Relaxed crystal structures

HoCoGe2 (Cmcm), relaxed in r2SCAN:
{"group": "Cmcm", "cell": {"a": 4.099, "b": 16.469, "c": 4.088}, "sites": [["Ho", "4c", 0, 0.1108, 0.25], ["Co", "4c", 0, 0.3198, 0.25], ["Ge", "4c", 0, 0.4552, 0.25], ["Ge", "4c", 0, 0.7497, 0.25]]}

Ho2CoGe6 (Cmce), relaxed in r2SCAN:
{"group": "Cmce", "cell": {"a": 7.946, "b": 7.848, "c": 21.478}, "sites": [["Ho", "16g", 0.2493, 0.3757, 0.0839], ["Co", "8f", 0, 0.1243, 0.14], ["Ge", "16g", 0.2667, 0.1248, 0.1921], ["Ge", "8f", 0, 0.1225, 0.462], ["Ge", "8f", 0, 0.1251, 0.0347], ["Ge", "8f", 0, 0.3917, 0.1921], ["Ge", "8f", 0, 0.357, 0.3083]]}

Co2AlGe2 (P-3m1), relaxed in r2SCAN:
{"group": "P-3m1", "cell": {"a": 4.022, "c": 4.722}, "sites": [["Al", "1a", 0, 0, 0], ["Co", "2d", "1/3", "2/3", 0.1566], ["Ge", "2d", "1/3", "2/3", 0.6562]]}

Sc2CoGe6 (Cmce), relaxed in r2SCAN:
{"group": "Cmce", "cell": {"a": 7.771, "b": 7.723, "c": 20.868}, "sites": [["Sc", "16g", 0.2512, 0.3781, 0.0824], ["Co", "8f", 0, 0.1285, 0.1385], ["Ge", "16g", 0.2669, 0.1281, 0.1898], ["Ge", "8f", 0, 0.1195, 0.4563], ["Ge", "8f", 0, 0.1304, 0.0324], ["Ge", "8f", 0, 0.3954, 0.1899], ["Ge", "8f", 0, 0.3599, 0.311]]}

Mg2CoGe6 (Cmce), relaxed in r2SCAN:
{"group": "Cmce", "cell": {"a": 7.792, "b": 7.67, "c": 21.64}, "sites": [["Mg", "16g", 0.2491, 0.3738, 0.0879], ["Co", "8f", 0, 0.1223, 0.1392], ["Ge", "16g", 0.2656, 0.1227, 0.1923], ["Ge", "8f", 0, 0.1234, 0.4621], ["Ge", "8f", 0, 0.1268, 0.0348], ["Ge", "8f", 0, 0.3904, 0.1909], ["Ge", "8f", 0, 0.3539, 0.3096]]}

Sc2CoGe6 (C2/m), relaxed in r2SCAN:
{"group": "C2/m", "cell": {"a": 7.725, "b": 7.769, "c": 10.601, "beta": 100.25}, "sites": [["Sc", "8j", 0.4181, 0.2511, 0.1642], ["Co", "4i", 0.1952, 0, 0.2771], ["Ge", "8j", 0.2203, 0.2669, 0.3796], ["Ge", "4i", 0.6411, 0, 0.0875], ["Ge", "4i", 0.1462, 0, 0.0649], ["Ge", "4i", 0.4876, 0, 0.3792], ["Ge", "4i", 0.9519, 0, 0.3783]]}

Sc2CoGe6 (Amm2), relaxed in r2SCAN:
{"group": "Amm2", "cell": {"a": 3.918, "b": 3.869, "c": 20.824}, "sites": [["Sc", "2b", 0.5, 0, 0.5802], ["Sc", "2b", 0.5, 0, 0.9184], ["Co", "2a", 0, 0, 0.1385], ["Ge", "2a", 0, 0, 0.0317], ["Ge", "2a", 0, 0, 0.4548], ["Ge", "2b", 0.5, 0, 0.195], ["Ge", "2a", 0, 0, 0.696], ["Ge", "2a", 0, 0, 0.8171], ["Ge", "2b", 0.5, 0, 0.3153]]}
